Relaxed structures: LiLuC2O6

In LiLuC2O6, a fraction x of the C atoms was replaced by Si. Every composition used one cell of 10 atoms with 2 of these sites, and the atoms and the lattice relaxed.

LiLuC2O6 (R-3), relaxed in LDA (VASP):
{"group": "R-3", "cell": {"a": 4.75, "c": 15.147}, "sites": [["C", "6c", 0, 0, 0.2527], ["Li", "3a", 0, 0, 0], ["Lu", "3b", 0, 0, 0.5], ["O", "18f", 0.0115, 0.2763, 0.7482]]}

LiLuC2O6 (R-3), relaxed in r2SCAN+D3(BJ)-ATM (our DFT code):
{"group": "R-3", "cell": {"a": 4.784, "c": 15.529}, "sites": [["C", "6c", 0, 0, 0.2518], ["Li", "3a", 0, 0, 0], ["Lu", "3b", 0, 0, 0.5], ["O", "18f", 0.0097, 0.7365, 0.749]]}

LiLuC2O6 (R-3), relaxed in OFR2 (VASP):
{"group": "R-3", "cell": {"a": 4.791, "c": 15.483}, "sites": [["C", "6c", 0, 0, 0.2518], ["Li", "3a", 0, 0, 0], ["Lu", "3b", 0, 0, 0.5], ["O", "18f", 0.0103, 0.7338, 0.7489]]}

LiLuC2O6 (R-3), relaxed in WC (SIESTA):
{"group": "R-3", "cell": {"a": 4.809, "c": 15.414}, "sites": [["C", "6c", 0, 0, 0.2514], ["Li", "3a", 0, 0, 0], ["Lu", "3b", 0, 0, 0.5], ["O", "18f", 0.0093, 0.7338, 0.7491]]}

LiLuSiCO6 (R3), unstable to distortion according to a learned potential, relaxed in PBEsol (our DFT code):
{"group": "R3", "cell": {"a": 5.027, "c": 15.619}, "sites": [["C", "3a", 0, 0, 0.2496], ["Li", "3a", 0, 0, 0.0145], ["Lu", "3a", 0, 0, 0.4997], ["O", "9b", 0.0042, 0.3146, 0.7487], ["O", "9b", 0.0225, 0.7546, 0.2494], ["Si", "3a", 0, 0, 0.7419]]}

LiLuSiCO6 (R3), unstable to distortion according to a learned potential, relaxed in LDA (VASP):
{"group": "R3", "cell": {"a": 4.949, "c": 15.207}, "sites": [["C", "3a", 0, 0, 0.2534], ["Li", "3a", 0, 0, 0.0094], ["Lu", "3a", 0, 0, 0.4985], ["O", "9b", 0.011, 0.3214, 0.7477], ["O", "9b", 0.0207, 0.7499, 0.253], ["Si", "3a", 0, 0, 0.7366]]}

LiLuSiCO6 (R3), unstable to distortion according to a learned potential, relaxed in r2SCAN+D3(BJ)-ATM (our DFT code):
{"group": "R3", "cell": {"a": 5.007, "c": 15.595}, "sites": [["C", "3a", 0, 0, 0.2503], ["Li", "3a", 0, 0, 0.0129], ["Lu", "3a", 0, 0, 0.4996], ["O", "9b", 0.0053, 0.3143, 0.7485], ["O", "9b", 0.0177, 0.7517, 0.25], ["Si", "3a", 0, 0, 0.7417]]}

LiLuSiCO6 (R3), unstable to distortion according to a learned potential, relaxed in WC (SIESTA):
{"group": "R3", "cell": {"a": 4.997, "c": 15.377}, "sites": [["C", "3a", 0, 0, 0.2525], ["Li", "3a", 0, 0, 0.0046], ["Lu", "3a", 0, 0, 0.4996], ["O", "9b", 0.0077, 0.3197, 0.7485], ["O", "9b", 0.0129, 0.7445, 0.2524], ["Si", "3a", 0, 0, 0.7406]]}

LiLuSi2O6 (R-3), relaxed in PBEsol (our DFT code):
{"group": "R-3", "cell": {"a": 4.751, "c": 15.883}, "sites": [["Li", "3a", 0, 0, 0], ["Lu", "3b", 0, 0, 0.5], ["O", "18f", 0.0072, 0.633, 0.0628], ["Si", "6c", 0, 0, 0.3231]]}

LiLuSi2O6 (R-3), relaxed in LDA (VASP):
{"group": "R-3", "cell": {"a": 4.72, "c": 15.777}, "sites": [["Li", "3a", 0, 0, 0], ["Lu", "3b", 0, 0, 0.5], ["O", "18f", 0.0075, 0.6341, 0.0627], ["Si", "6c", 0, 0, 0.323]]}

LiLuSi2O6 (R-3), relaxed in r2SCAN+D3(BJ)-ATM (our DFT code):
{"group": "R-3", "cell": {"a": 4.729, "c": 15.874}, "sites": [["Li", "3a", 0, 0, 0], ["Lu", "3b", 0, 0, 0.5], ["O", "18f", 0.0064, 0.3735, 0.0625], ["Si", "6c", 0, 0, 0.3229]]}

LiLuSi2O6 (R-3), relaxed in OFR2 (VASP):
{"group": "R-3", "cell": {"a": 4.754, "c": 15.879}, "sites": [["Li", "3a", 0, 0, 0], ["Lu", "3b", 0, 0, 0.5], ["O", "18f", 0.0069, 0.3732, 0.0629], ["Si", "6c", 0, 0, 0.3229]]}

LiLuSi2O6 (R-3), relaxed in WC (SIESTA):
{"group": "R-3", "cell": {"a": 4.769, "c": 15.94}, "sites": [["Li", "3a", 0, 0, 0], ["Lu", "3b", 0, 0, 0.5], ["O", "18f", 0.0074, 0.3735, 0.0631], ["Si", "6c", 0, 0, 0.323]]}
